Relaxed surfaces of K2P24Ru18Ca9Ni6 (Cmm2)

Miller indices refer to the conventional cell with roughly a = 5.7 Å, b = 17.1 Å, c = 20.6 Å. A slab's termination, or an adsorbate's site, needn't be the most stable one. Unless it was free, the lattice is the bulk crystal's, which may come from another functional.

A (043) slab (27 Ca, 6 K, 18 Ni, 72 P and 54 Ru atoms), relaxed in r2SCAN with the first 67 atoms held:
177
Lattice="5.6873 0 0 2.8437 48.5795 0 0 0 26.7006" pbc="T T F"
P 2.844 4.205 11.423
P 5.687 20.418 11.415
P 5.687 25.829 11.406
P 5.687 14.888 11.497
P 5.687 41.896 11.485
P 5.687 47.323 11.466
P 5.687 9.263 11.643
P 5.687 36.205 11.669
Ca 2.844 19.445 12.017
Ni 1.422 22.104 12.043
Ni 4.266 22.104 12.043
Ru 4.264 27.539 12.021
Ru 7.111 27.539 12.021
Ru 1.422 16.606 12.105
Ru 4.265 16.606 12.105
Ca 2.844 24.757 12.068
Ca 2.844 13.769 12.19
Ru 1.42 10.975 12.25
Ru 4.268 10.975 12.25
P 5.687 2.289 12.615
P 5.687 29.234 12.642
P 2.844 45.456 12.624
P 5.687 18.355 12.693
P 5.687 23.784 12.673
P 2.844 39.926 12.705
P 2.844 34.297 12.843
K 2.844 7.58 12.893
P 5.687 12.674 12.869
Ru 1.422 4.008 13.222
Ru 4.266 4.008 13.222
Ca 5.687 44.483 13.227
Ca 2.844 1.219 13.281
Ru 4.265 41.645 13.313
Ru 7.109 41.645 13.313
Ni 4.266 47.142 13.252
Ni 7.109 47.142 13.252
Ca 5.687 38.802 13.397
Ru 4.266 35.999 13.467
Ru 7.109 35.999 13.467
P 5.687 5.707 13.846
P 2.844 21.916 13.832
P 2.844 27.32 13.828
K 5.687 32.429 13.795
P 5.687 0.245 13.883
P 2.844 16.386 13.915
P 2.844 43.394 13.902
P 2.844 10.775 14.047
P 2.844 37.701 14.083
Ca 5.687 20.944 14.435
Ru 4.264 29.036 14.436
Ru 7.111 29.036 14.436
Ru 1.422 18.105 14.522
Ru 4.266 18.105 14.522
Ni 1.422 23.601 14.46
Ni 4.265 23.601 14.46
Ca 5.687 26.253 14.49
Ca 5.687 15.267 14.614
Ru 1.42 12.472 14.666
Ru 4.268 12.472 14.666
P 2.844 3.787 15.032
P 2.844 30.743 15.049
P 5.687 46.955 15.041
P 2.844 19.854 15.111
P 2.844 25.282 15.092
P 5.687 41.425 15.123
P 2.844 14.163 15.295
P 5.687 35.8 15.269
P 2.844 42.45 7.92
P 2.844 47.885 7.892
P 2.844 36.914 8.013
P 2.844 31.609 8.079
Ca 5.687 35.833 8.23
Ca 5.687 41.54 8.264
Ca 5.687 46.751 8.34
Ru 1.446 0.944 8.476
Ru 4.241 0.944 8.476
Ru 4.338 33.133 8.642
Ru 7.037 33.133 8.642
Ru 4.271 38.583 8.609
Ru 7.104 38.583 8.609
Ni 4.049 44.13 8.737
Ni 7.325 44.13 8.737
P 5.687 2.644 8.968
P 2.844 18.914 9.08
P 2.844 24.346 9.088
K 5.687 29.662 9.148
P 2.844 40.366 9.055
P 2.844 45.914 9.127
P 2.844 13.366 9.231
P 2.844 34.8 9.187
P 2.844 8.02 9.277
Ca 5.687 17.99 9.419
Ca 5.687 12.275 9.501
Ca 5.687 23.224 9.576
Ru 4.281 25.997 9.676
Ru 7.094 25.997 9.676
Ru 1.425 15.056 9.797
Ru 4.262 15.056 9.797
K 5.687 5.991 9.894
Ru 1.363 9.555 9.862
Ru 4.324 9.555 9.862
Ni 1.607 20.578 9.919
Ni 4.08 20.578 9.919
P 5.687 44.019 10.135
P 2.844 0.764 10.22
P 2.844 16.838 10.246
P 2.844 27.687 10.189
P 2.844 22.356 10.295
P 5.687 38.375 10.329
P 2.844 11.218 10.425
P 5.687 32.806 10.442
Ru 1.418 2.509 10.797
Ru 4.269 2.509 10.797
Ni 4.32 45.679 10.845
Ni 7.055 45.679 10.845
Ca 2.844 48.341 10.837
Ru 4.267 40.136 10.901
Ru 7.108 40.136 10.901
Ca 2.844 42.95 10.929
Ru 4.255 34.557 11.015
Ru 7.12 34.557 11.015
Ca 2.844 37.314 10.982
Ni 1.462 0.009 15.649
Ni 4.226 0.009 15.649
Ca 5.687 2.737 15.571
Ca 2.844 45.936 15.64
Ru 1.418 5.469 15.653
Ru 4.269 5.469 15.653
Ru 4.262 43.137 15.737
Ru 7.113 43.137 15.737
Ca 2.844 40.311 15.828
Ru 4.266 37.539 15.885
Ru 7.109 37.539 15.885
P 2.844 7.217 16.247
P 5.687 23.295 16.204
P 2.844 1.681 16.33
P 5.687 28.735 16.262
P 5.687 44.898 16.316
P 5.687 17.924 16.37
P 5.687 39.298 16.426
P 5.687 12.376 16.507
Ni 4.455 25.082 16.578
Ni 6.919 25.082 16.578
Ru 1.433 19.658 16.841
Ru 4.254 19.658 16.841
Ru 4.2 30.412 16.835
Ru 7.175 30.412 16.835
K 2.844 34.011 16.767
Ca 2.844 22.479 16.933
Ru 1.42 14.093 16.994
Ru 4.268 14.093 16.994
Ca 2.844 16.851 17.212
Ca 2.844 27.628 17.181
P 5.687 21.336 17.412
P 5.687 26.73 17.448
P 5.687 31.939 17.41
P 2.844 48.299 17.376
P 5.687 5.164 17.471
K 2.844 10.323 17.528
P 5.687 15.748 17.589
P 2.844 42.962 17.586
Ni 1.208 1.518 17.742
Ni 4.479 1.518 17.742
P 2.844 37.462 17.708
Ru 1.499 6.833 18.047
Ru 4.188 6.833 18.047
Ru 4.273 44.704 18.047
Ru 7.101 44.704 18.047
Ru 4.287 39.178 18.171
Ru 7.088 39.178 18.171
Ca 5.687 47.517 18.158
Ca 2.844 4.043 18.374
Ca 5.687 41.927 18.446
P 5.687 3.161 18.614
P 5.687 8.343 18.62
P 2.844 46.376 18.622
P 2.844 40.807 18.785
